Relaxed structures from a DFT study of these cases:
- an O vacancy with added N near the interface of orthorhombic Hf0.5Zr0.5O2(100) on amorphous SiO2
- an O vacancy near the interface of orthorhombic Hf0.5Zr0.5O2(100) on amorphous SiO2

They can include metastable forms and reference structures, such as a clean host or a free molecule. Learned potentials proposed many of the starting structures, and made any amorphous part.

A periodic cell (Hf25NO173Si37Zr25, charge +4, net moment 1 μB), relaxed in r2SCAN:
261
Lattice="11.3069 0 0 0.0483 11.343 0 0 0 25.8547" pbc="T T T"
O 9.688 7.921 0.013
O 2.823 5.917 0.067
O 11.194 10.213 0.06
O 6.751 0.997 0.174
O 4.741 7.711 0.237
O 9.318 1.8 0.282
O 0.357 6.712 0.308
O 7.172 8.746 0.281
O 2.481 10.854 0.305
O 4.88 4.088 0.428
Zr 9.137 4.027 0.955
Zr 2.371 1.729 1.094
Hf 1.094 4.937 1.051
Zr 4.62 5.849 1.24
Zr 11.305 8.529 1.192
Hf 3.641 9.442 1.339
Zr 6.865 10.642 1.292
Hf 10.459 0.533 1.447
Hf 5.92 2.724 1.354
Hf 8.225 7.323 1.381
O 8.819 10.655 1.737
O 4.256 1.486 1.768
O 6.565 6.141 1.835
O 1.941 8.376 1.767
O 10.951 3.582 1.862
O 7.707 3.235 2.443
O 0.953 0.985 2.504
O 2.045 3.289 2.488
O 5.36 10.033 2.489
O 3.173 5.493 2.577
O 8.891 5.527 2.573
O 9.925 7.839 2.555
O 4.185 7.85 2.726
O 11.049 10.153 2.717
O 6.507 0.958 2.764
O 0.703 6.046 2.899
O 5.304 3.91 3.035
O 7.511 8.596 2.979
O 3.03 10.646 3.025
O 9.808 1.52 3.141
Zr 7.071 5.016 3.633
Zr 2.44 7.245 3.631
Zr 4.679 0.467 3.695
Zr 0.258 2.753 3.68
Zr 9.284 9.601 3.736
Hf 7.98 1.727 4.049
Hf 3.456 3.99 4
Hf 10.295 6.224 4.008
Hf 5.695 8.499 4.012
Hf 1.248 10.793 4.046
O 3.507 1.896 4.475
O 10.349 4.148 4.531
O 5.848 6.442 4.469
O 1.259 8.706 4.468
O 8.114 11.009 4.56
O 9.595 7.997 5.044
O 0.52 1.187 5.111
O 7.32 3.461 5.081
O 2.79 5.721 5.073
O 5.078 10.264 5.083
O 1.699 3.461 5.234
O 8.493 5.723 5.186
O 6.197 1.198 5.343
O 3.962 7.998 5.285
O 10.745 10.286 5.347
O 4.689 4.136 5.723
O 0.222 6.435 5.685
O 6.994 8.738 5.681
O 2.488 10.985 5.747
O 9.188 1.89 5.818
Zr 2.338 1.712 6.326
Zr 9.123 3.973 6.299
Zr 4.614 6.246 6.268
Zr 0.093 8.529 6.311
Zr 6.886 10.799 6.315
Hf 8.154 7.312 6.548
Hf 1.398 5.04 6.625
Hf 3.675 9.596 6.639
Hf 10.378 0.511 6.731
Hf 5.866 2.779 6.676
O 6.462 6.109 7.078
O 1.954 8.468 7.121
O 4.184 1.586 7.194
O 10.973 3.894 7.194
O 8.679 10.72 7.274
O 9.908 7.844 7.607
O 0.869 1.025 7.729
O 3.179 5.563 7.662
O 5.454 10.122 7.735
O 7.652 3.318 7.754
O 8.808 5.568 7.794
O 4.33 7.877 7.847
O 2.026 3.309 7.904
O 6.545 1.05 8.041
O 11.031 10.128 7.973
O 0.808 6.192 8.308
O 7.532 8.378 8.258
O 5.289 3.882 8.407
O 3.096 10.663 8.442
O 9.782 1.653 8.544
Zr 6.981 5.127 8.887
Zr 2.555 7.365 8.862
Zr 4.787 0.494 9.038
Zr 0.213 2.802 8.963
Zr 9.131 9.571 8.979
Hf 10.267 6.249 9.09
Hf 3.478 3.991 9.272
Hf 5.73 8.581 9.254
Hf 1.242 10.748 9.265
Hf 7.872 1.908 9.415
O 5.744 6.518 9.671
O 1.318 8.708 9.7
O 3.597 1.933 9.826
O 10.322 4.232 9.832
O 9.726 7.959 10.129
O 2.775 5.753 10.221
O 8.447 11.29 10.159
O 0.532 1.157 10.353
O 8.443 5.869 10.358
O 7.252 3.658 10.471
O 3.95 8.103 10.506
O 5.274 10.277 10.45
O 1.695 3.445 10.567
O 7.419 9.056 10.608
O 10.831 10.175 10.582
O 6.211 1.286 10.701
O 0.069 6.406 10.951
O 4.628 4.218 11.084
O 2.542 10.984 11.103
O 9.049 2.206 11.248
Hf 10.055 0.512 11.409
Zr 2.441 1.626 11.513
Zr 4.484 6.327 11.461
Zr 0.198 8.397 11.475
Zr 9.058 4.254 11.561
Hf 8.291 7.514 11.638
Hf 1.337 5.149 11.772
Zr 6.859 10.791 11.767
O 6.433 6.573 12.102
Hf 5.887 3.03 12.244
O 1.922 8.335 12.268
Hf 3.507 9.529 12.251
O 10.983 3.815 12.427
O 9.78 8.359 12.73
O 4.057 1.564 12.772
O 2.948 5.997 12.782
O 9.024 10.767 12.805
O 8.888 5.91 12.953
O 11.103 0.686 13.147
N 0.854 1.456 13.052
O 7.176 8.739 13.104
O 5.177 10.581 13.124
O 7.441 4.014 13.236
O 4.625 7.878 13.17
O 6.498 1.273 13.279
O 2.078 3.566 13.278
Si 6.171 7.537 13.459
Si 0.509 3.077 13.596
O 0.689 5.865 13.612
O 4.741 3.862 13.742
Si 5.05 0.719 13.815
Si 9.733 9.618 13.795
O 2.647 10.178 13.949
Si 7.884 5.353 14.145
O 0.056 9.581 14.067
Si 2.095 6.35 14.215
Si 3.309 3.88 14.46
O 6.724 6.467 14.559
Si 1.555 9.336 14.788
O 2.041 7.784 14.882
O 11.097 3.019 14.975
O 8.884 9.54 15.141
O 2.851 5.264 15.167
O 4.783 0.911 15.397
O 2.92 2.648 15.446
O 8.699 5.11 15.501
O 0.179 0.505 15.973
Si 10.969 1.994 16.229
Si 4.097 2.046 16.387
O 1.428 9.689 16.362
O 9.399 1.906 16.547
O 9.59 7.444 16.463
O 5.027 3.368 16.615
Si 9.075 8.971 16.661
Si 9.388 5.87 16.781
O 10.758 5.088 17.129
Si 0.35 10.646 17.07
O 10.24 9.879 17.331
O 0.509 2.695 17.4
O 7.445 3.297 17.449
O 7.665 9.08 17.471
O 3.625 1.534 17.851
Si 8.645 2.354 17.905
Si 5.975 3.755 17.873
O 8.543 5.756 18.127
Si 11.066 3.891 18.191
O 6.003 5.321 18.297
O 0.832 11.259 18.483
O 8.079 1.034 18.624
O 9.708 3.214 18.795
Si 7.013 8.974 18.979
O 5.499 2.826 19.108
Si 7.297 5.932 19.109
O 5.397 9.134 19.22
Si 4.17 1.941 19.349
O 0.771 4.372 19.311
O 7.282 7.482 19.513
O 1.258 6.989 19.677
Si 8.425 0.179 19.947
O 7.748 10.087 19.889
Si 0.272 10.96 19.974
O 10.004 0.029 20.098
O 4.558 0.61 20.16
O 0.416 9.387 20.223
Si 1.162 5.515 20.333
O 3.212 2.779 20.375
O 7.478 5.079 20.467
O 2.994 8.858 20.464
Si 1.491 8.28 20.63
Si 4.606 8.883 20.629
O 2.611 5.234 20.978
O 1.045 0.437 21.101
O 7.943 1.036 21.206
O 5.063 4.42 21.274
Si 3.534 4.004 21.409
O 5.091 7.513 21.353
O 0.062 5.536 21.534
Si 4.645 0.247 21.737
Si 6.582 4.669 21.741
O 4.999 10.017 21.729
O 1.109 7.853 22.171
Si 7.223 1.729 22.429
O 7.201 3.333 22.38
O 3.26 0.54 22.512
O 5.726 1.13 22.544
Si 1.656 0.629 22.555
O 6.502 5.866 22.841
Si 0.382 6.514 22.773
Si 5.415 7.059 22.86
O 3.286 3.692 23
O 1.299 2.08 23.216
O 4.035 6.595 23.585
O 1.527 5.865 23.73
O 10.381 6.684 23.693
O 1.211 10.874 23.664
O 8.08 1.372 23.77
O 6.006 8.273 23.776
Si 2.425 2.871 24.061
Si 2.711 6.653 24.483
O 2.305 8.222 24.926
O 3.392 1.854 24.972
Si 7.936 1.84 25.276
Si 10.205 6.365 25.276
Si 5.766 8.679 25.294
Si 1.126 11.038 25.253
O 1.949 3.455 25.544
O 10.737 4.714 25.575
O 7.442 3.337 25.676
O 5.162 10.124 25.749
O 0.625 1.165 25.82
O 8.673 5.807 25.827

A periodic cell (Hf25NO173Si37Zr25, charge +2, net moment 1 μB), relaxed in r2SCAN:
261
Lattice="11.3069 0 0 0.0483 11.343 0 0 0 25.8547" pbc="T T T"
O 9.666 7.96 0.009
O 11.184 10.247 0.032
O 6.734 1.014 0.168
O 2.849 5.983 0.158
O 4.933 7.627 0.212
O 7.25 8.798 0.247
O 9.302 1.824 0.275
O 0.315 6.735 0.323
O 4.857 4.05 0.423
O 2.438 10.893 0.376
Zr 2.433 1.8 0.931
Zr 9.115 4.065 0.918
Hf 1.076 4.925 0.919
Hf 3.544 9.265 1.045
Zr 11.288 8.572 1.17
Zr 4.638 5.808 1.251
Zr 6.837 10.642 1.274
Hf 10.469 0.567 1.43
Hf 5.918 2.717 1.358
Hf 8.224 7.352 1.384
O 4.259 1.527 1.785
O 10.919 3.625 1.82
O 6.59 6.136 1.848
O 8.806 10.687 1.751
O 1.85 8.403 1.886
O 7.706 3.259 2.429
O 2.041 3.358 2.444
O 5.324 10.043 2.421
O 0.943 1.034 2.478
O 9.917 7.871 2.547
O 8.906 5.549 2.559
O 4.163 7.873 2.636
O 3.251 5.535 2.662
O 11.04 10.186 2.702
O 6.502 0.964 2.764
O 0.722 6.057 2.927
O 5.311 3.927 3.033
O 7.489 8.631 2.958
O 9.799 1.559 3.128
O 3.011 10.667 3.056
Zr 4.601 0.454 3.611
Zr 0.28 2.785 3.604
Zr 7.071 5.043 3.615
Zr 2.425 7.28 3.588
Zr 9.274 9.638 3.706
Hf 5.644 8.542 3.936
Hf 7.968 1.749 4.021
Hf 3.443 4.011 3.991
Hf 10.318 6.24 3.978
Hf 1.254 10.831 3.994
O 5.831 6.475 4.449
O 3.498 1.916 4.485
O 10.344 4.17 4.516
O 1.24 8.739 4.503
O 8.116 11.04 4.562
O 9.59 8.026 5.029
O 0.513 1.227 5.085
O 7.316 3.486 5.072
O 2.771 5.75 5.107
O 5.072 10.287 5.054
O 1.688 3.494 5.224
O 8.477 5.757 5.171
O 3.942 8.033 5.236
O 10.71 10.324 5.333
O 6.203 1.226 5.364
O 4.693 4.171 5.721
O 0.189 6.456 5.708
O 6.976 8.762 5.651
O 9.178 1.928 5.808
O 2.466 11.022 5.75
Zr 4.603 6.281 6.221
Zr 2.319 1.744 6.285
Zr 9.125 4.009 6.256
Zr 0.088 8.567 6.273
Zr 6.877 10.818 6.278
Hf 8.15 7.355 6.511
Hf 1.398 5.077 6.609
Hf 3.665 9.628 6.588
Hf 10.376 0.552 6.678
Hf 5.873 2.808 6.655
O 6.45 6.147 7.069
O 1.952 8.494 7.116
O 4.166 1.643 7.213
O 10.967 3.926 7.18
O 8.664 10.774 7.283
O 9.893 7.895 7.602
O 0.849 1.07 7.695
O 7.644 3.36 7.745
O 3.184 5.596 7.674
O 5.432 10.165 7.706
O 8.806 5.608 7.773
O 4.329 7.914 7.812
O 2.019 3.346 7.913
O 11.025 10.166 7.953
O 6.537 1.085 8.056
O 7.529 8.431 8.244
O 0.805 6.225 8.313
O 5.275 3.905 8.418
O 3.088 10.718 8.401
O 9.772 1.7 8.521
Zr 2.557 7.395 8.827
Zr 0.189 2.853 8.93
Zr 6.969 5.17 8.851
Zr 4.741 0.56 8.98
Zr 9.146 9.641 8.958
Hf 10.252 6.309 9.061
Hf 5.731 8.619 9.204
Hf 1.238 10.802 9.219
Hf 3.465 4.032 9.27
Hf 7.894 1.945 9.397
O 5.72 6.555 9.652
O 1.329 8.754 9.675
O 10.3 4.291 9.816
O 3.552 1.965 9.892
O 9.729 8.023 10.124
O 8.416 0 10.224
O 2.771 5.797 10.228
O 0.56 1.21 10.281
O 8.422 5.944 10.332
O 5.264 10.335 10.392
O 7.241 3.697 10.455
O 3.951 8.151 10.491
O 1.652 3.5 10.593
O 7.394 9.104 10.604
O 10.845 10.248 10.565
O 6.184 1.347 10.687
O 0.073 6.465 10.936
O 2.561 10.986 11.049
O 4.631 4.265 11.087
O 9.069 2.259 11.222
Zr 4.489 6.376 11.442
Zr 0.22 8.462 11.417
Hf 10.137 0.583 11.493
Zr 2.357 1.643 11.513
Zr 9.017 4.316 11.513
Hf 8.31 7.588 11.641
Zr 6.792 10.873 11.651
Hf 1.319 5.208 11.765
O 6.445 6.617 12.079
Hf 5.873 3.061 12.221
Hf 3.499 9.55 12.211
O 1.922 8.333 12.276
O 10.892 4.016 12.454
O 9.831 8.445 12.716
O 0.843 0.584 12.822
O 3.975 1.515 12.77
O 2.972 5.957 12.802
O 8.868 5.977 12.942
N 11.294 1.588 12.969
O 9.315 10.916 12.987
O 4.634 7.895 13.147
O 7.213 8.762 13.112
O 5.179 10.582 13.075
O 6.458 1.296 13.245
O 7.415 4.063 13.232
O 1.969 3.409 13.269
Si 6.186 7.572 13.437
Si 0.342 3.168 13.584
O 0.714 5.87 13.643
O 4.668 3.782 13.728
Si 5.019 0.711 13.782
Si 9.85 9.634 13.858
O 2.731 10.13 13.977
Si 7.882 5.4 14.132
Si 2.133 6.321 14.234
O 0.143 9.564 14.186
Si 3.235 3.779 14.44
O 6.707 6.493 14.551
Si 1.653 9.308 14.841
O 2.118 7.745 14.939
O 11.181 3.136 15.071
O 8.925 9.472 15.149
O 2.807 5.165 15.163
O 4.799 0.889 15.378
O 2.894 2.57 15.464
O 8.724 5.159 15.48
O 0.255 0.558 15.933
Si 11.035 2.035 16.264
Si 4.109 2.009 16.381
O 1.539 9.733 16.403
O 9.674 7.435 16.538
O 9.458 1.895 16.555
O 5.021 3.348 16.597
Si 9.142 8.962 16.679
Si 9.416 5.86 16.795
Si 0.419 10.696 17.044
O 10.766 5.059 17.174
O 10.314 9.91 17.281
O 7.452 3.264 17.386
O 0.529 2.701 17.484
O 7.733 9.066 17.493
O 3.659 1.499 17.85
Si 5.988 3.732 17.843
Si 8.645 2.328 17.886
O 8.541 5.718 18.118
Si 11.047 3.88 18.267
O 6.022 5.295 18.283
O 0.793 0.026 18.448
O 8.06 1.013 18.601
O 9.672 3.187 18.814
Si 7.035 8.94 18.981
O 5.535 2.804 19.08
Si 7.309 5.901 19.115
O 5.413 9.046 19.192
Si 4.221 1.901 19.348
O 0.677 4.356 19.445
O 7.328 7.452 19.517
O 1.285 6.934 19.716
Si 8.417 0.16 19.929
O 7.718 10.078 19.897
Si 0.282 10.975 19.924
O 0.488 9.39 20.008
O 10.039 11.306 20.019
O 4.665 0.56 20.104
O 3.265 2.709 20.395
Si 1.185 5.488 20.436
O 3.024 8.817 20.437
O 7.491 5.05 20.469
Si 1.496 8.292 20.576
Si 4.632 8.814 20.619
O 2.653 5.158 20.989
O 0.971 0.42 21.111
O 7.984 1.021 21.2
O 5.092 4.364 21.244
O 5.098 7.448 21.358
Si 3.571 3.933 21.453
Si 4.674 0.184 21.688
Si 6.59 4.631 21.745
O 0.169 5.57 21.691
O 5.065 9.96 21.683
O 1.005 8.014 22.105
O 3.249 0.432 22.351
Si 7.23 1.69 22.425
O 7.218 3.293 22.369
Si 1.674 0.639 22.536
O 5.739 1.079 22.509
O 6.495 5.814 22.848
Si 0.417 6.681 22.839
Si 5.429 7.032 22.888
O 3.369 3.662 23.044
O 1.377 2.113 23.143
O 4.075 6.656 23.676
O 10.363 6.785 23.693
O 6.129 8.248 23.726
O 1.226 10.906 23.661
O 8.073 1.341 23.774
O 1.581 6.247 23.858
Si 2.498 2.82 24.116
Si 2.807 6.932 24.666
O 3.301 1.699 24.952
O 2.639 8.46 25.178
Si 5.867 8.663 25.241
Si 1.137 11.076 25.247
Si 7.922 1.847 25.272
Si 10.17 6.412 25.265
O 1.867 3.55 25.48
O 10.675 4.756 25.505
O 7.431 3.35 25.643
O 5.199 10.083 25.656
O 0.593 1.198 25.794
O 8.629 5.857 25.808

A periodic cell (Hf25NO173Si37Zr25, charge +1), relaxed in r2SCAN:
261
Lattice="11.3069 0 0 0.0483 11.343 0 0 0 25.8547" pbc="T T T"
O 9.669 7.952 0.007
O 11.184 10.236 0.029
O 6.732 1.01 0.174
O 2.854 5.975 0.155
O 4.935 7.619 0.215
O 7.252 8.796 0.245
O 9.302 1.821 0.269
O 0.323 6.734 0.317
O 4.862 4.051 0.415
O 2.437 10.887 0.371
Zr 2.425 1.795 0.938
Zr 9.114 4.062 0.925
Hf 1.08 4.926 0.935
Hf 3.544 9.267 1.061
Zr 11.289 8.565 1.176
Zr 4.639 5.801 1.263
Zr 6.837 10.636 1.283
Hf 10.465 0.563 1.431
Hf 5.912 2.717 1.361
Hf 8.224 7.347 1.387
O 8.803 10.686 1.747
O 4.256 1.525 1.778
O 10.918 3.619 1.815
O 6.592 6.135 1.846
O 1.852 8.396 1.883
O 7.701 3.253 2.427
O 2.036 3.352 2.441
O 5.32 10.031 2.417
O 0.942 1.028 2.465
O 9.915 7.867 2.548
O 8.905 5.546 2.559
O 4.162 7.862 2.639
O 3.233 5.527 2.653
O 11.036 10.182 2.698
O 6.491 0.959 2.77
O 0.715 6.053 2.92
O 5.305 3.941 3.019
O 7.488 8.633 2.952
O 3.009 10.659 3.03
O 9.792 1.557 3.119
Zr 4.594 0.445 3.616
Zr 0.274 2.783 3.609
Zr 7.073 5.04 3.625
Zr 2.426 7.275 3.6
Zr 9.275 9.635 3.716
Hf 5.648 8.533 3.943
Hf 7.963 1.746 4.029
Hf 3.441 4.01 3.996
Hf 10.317 6.236 3.988
Hf 1.255 10.825 3.989
O 5.834 6.471 4.445
O 3.505 1.92 4.469
O 10.342 4.169 4.511
O 1.24 8.736 4.496
O 8.118 11.037 4.563
O 9.587 8.024 5.031
O 5.077 10.282 5.045
O 0.513 1.219 5.055
O 7.311 3.485 5.067
O 2.771 5.744 5.101
O 1.687 3.489 5.218
O 8.48 5.755 5.178
O 3.943 8.024 5.233
O 10.713 10.32 5.326
O 6.21 1.223 5.379
O 6.978 8.758 5.65
O 4.694 4.169 5.717
O 0.199 6.458 5.698
O 2.485 11.022 5.718
O 9.181 1.933 5.792
Zr 4.603 6.274 6.235
Zr 2.316 1.741 6.284
Zr 9.119 4.007 6.272
Zr 0.084 8.565 6.281
Zr 6.875 10.817 6.299
Hf 8.149 7.354 6.531
Hf 1.398 5.071 6.617
Hf 3.674 9.628 6.587
Hf 10.368 0.553 6.675
Hf 5.865 2.805 6.677
O 6.451 6.146 7.07
O 1.951 8.509 7.115
O 4.157 1.651 7.209
O 10.963 3.93 7.171
O 8.659 10.785 7.288
O 0.845 1.062 7.636
O 9.9 7.88 7.601
O 7.638 3.36 7.741
O 3.177 5.598 7.667
O 5.435 10.164 7.701
O 8.796 5.607 7.785
O 4.333 7.912 7.805
O 2.013 3.345 7.906
O 11.014 10.158 7.936
O 6.515 1.1 8.084
O 7.537 8.448 8.247
O 0.801 6.217 8.307
O 5.26 3.908 8.427
O 3.099 10.725 8.358
O 9.763 1.71 8.494
Zr 2.565 7.377 8.825
Zr 0.195 2.849 8.933
Zr 6.965 5.162 8.873
Zr 4.702 0.59 9.017
Zr 9.158 9.664 8.986
Hf 10.251 6.307 9.073
Hf 5.738 8.634 9.203
Hf 1.259 10.756 9.187
Hf 3.447 3.99 9.317
Hf 7.906 1.938 9.414
O 5.735 6.571 9.648
O 1.309 8.712 9.662
O 10.283 4.283 9.806
O 3.516 1.968 9.914
O 0.577 1.143 10.147
O 9.718 8.024 10.125
O 8.417 0.001 10.225
O 2.771 5.795 10.236
O 8.423 5.944 10.349
O 5.264 10.349 10.388
O 7.25 3.692 10.454
O 3.952 8.159 10.472
O 1.603 3.514 10.59
O 7.38 9.109 10.619
O 10.838 10.232 10.553
O 6.183 1.358 10.711
O 0.066 6.462 10.935
O 2.564 10.922 10.976
O 4.646 4.288 11.091
O 9.088 2.257 11.233
Zr 4.496 6.393 11.436
Zr 0.225 8.456 11.425
Hf 10.219 0.595 11.522
Zr 9.037 4.312 11.523
Zr 2.172 1.571 11.585
Hf 8.316 7.599 11.656
Zr 6.785 10.895 11.654
Hf 1.33 5.227 11.799
O 6.45 6.628 12.082
Hf 5.86 3.075 12.236
Hf 3.498 9.575 12.187
O 1.934 8.348 12.275
O 10.879 4.114 12.521
N 0.215 1.752 12.623
O 9.833 8.497 12.713
O 0.8 0.454 12.775
O 3.872 1.49 12.798
O 3.007 5.976 12.81
O 8.86 6.004 12.962
O 9.376 10.979 13.045
O 4.641 7.916 13.133
O 7.225 8.766 13.136
O 5.181 10.591 13.068
O 7.41 4.075 13.23
O 6.394 1.325 13.266
O 1.962 3.541 13.316
Si 6.185 7.584 13.438
Si 0.345 3.137 13.543
O 0.738 6.03 13.629
O 4.659 3.783 13.741
Si 4.949 0.719 13.775
Si 9.889 9.667 13.878
O 2.749 10.168 13.968
Si 7.867 5.412 14.13
Si 2.174 6.388 14.233
O 0.165 9.521 14.243
Si 3.221 3.837 14.452
O 6.689 6.497 14.558
Si 1.698 9.338 14.854
O 11.158 3.05 15.023
O 2.22 7.797 14.965
O 2.833 5.233 15.181
O 8.95 9.491 15.165
O 4.747 0.89 15.382
O 2.877 2.631 15.486
O 8.695 5.148 15.487
O 0.233 0.519 15.941
Si 11.021 2.001 16.242
Si 4.087 2.028 16.374
O 1.594 9.757 16.424
O 9.664 7.418 16.532
O 9.445 1.873 16.56
O 5.032 3.344 16.603
Si 9.161 8.952 16.679
Si 9.407 5.845 16.788
Si 0.438 10.676 17.057
O 10.758 5.038 17.154
O 10.35 9.863 17.309
O 7.458 3.259 17.41
O 0.521 2.683 17.456
O 7.753 9.066 17.502
Si 5.99 3.725 17.85
O 3.639 1.521 17.851
Si 8.648 2.314 17.893
O 8.554 5.707 18.129
Si 11.051 3.862 18.245
O 6.027 5.29 18.29
O 0.795 0.026 18.46
O 8.058 1.003 18.614
O 9.684 3.169 18.816
Si 7.045 8.932 18.982
O 5.529 2.803 19.09
Si 7.317 5.892 19.118
O 5.421 9.035 19.189
Si 4.21 1.904 19.344
O 0.683 4.351 19.422
O 7.336 7.444 19.52
O 1.281 6.928 19.709
Si 8.417 0.149 19.939
O 7.714 10.069 19.911
Si 0.284 10.971 19.93
O 0.498 9.388 20.017
O 10.038 11.288 20.029
O 4.646 0.554 20.093
O 3.263 2.706 20.406
Si 1.183 5.478 20.423
O 3.03 8.799 20.433
O 7.494 5.045 20.475
Si 1.501 8.281 20.575
Si 4.639 8.806 20.616
O 2.652 5.155 20.98
O 0.963 0.423 21.117
O 7.99 1.013 21.21
O 5.089 4.365 21.253
O 5.109 7.445 21.36
Si 3.568 3.933 21.459
Si 4.666 0.181 21.677
Si 6.59 4.629 21.75
O 0.171 5.558 21.682
O 5.065 9.959 21.675
O 1.008 7.999 22.101
O 3.244 0.423 22.348
Si 7.226 1.685 22.428
O 7.217 3.289 22.37
Si 1.67 0.638 22.541
O 5.73 1.082 22.491
Si 0.423 6.665 22.838
O 6.5 5.812 22.852
Si 5.432 7.031 22.893
O 3.361 3.666 23.049
O 1.376 2.114 23.144
O 4.077 6.651 23.673
O 10.368 6.771 23.69
O 6.128 8.248 23.729
O 1.222 10.902 23.66
O 8.059 1.333 23.778
O 1.589 6.237 23.852
Si 2.494 2.819 24.125
Si 2.81 6.928 24.67
O 3.298 1.694 24.95
O 2.644 8.456 25.175
Si 5.865 8.659 25.248
Si 1.135 11.069 25.249
Si 7.918 1.843 25.278
Si 10.174 6.406 25.268
O 1.865 3.546 25.486
O 10.678 4.754 25.509
O 7.429 3.348 25.641
O 5.197 10.08 25.657
O 0.588 1.192 25.786
O 8.631 5.852 25.806
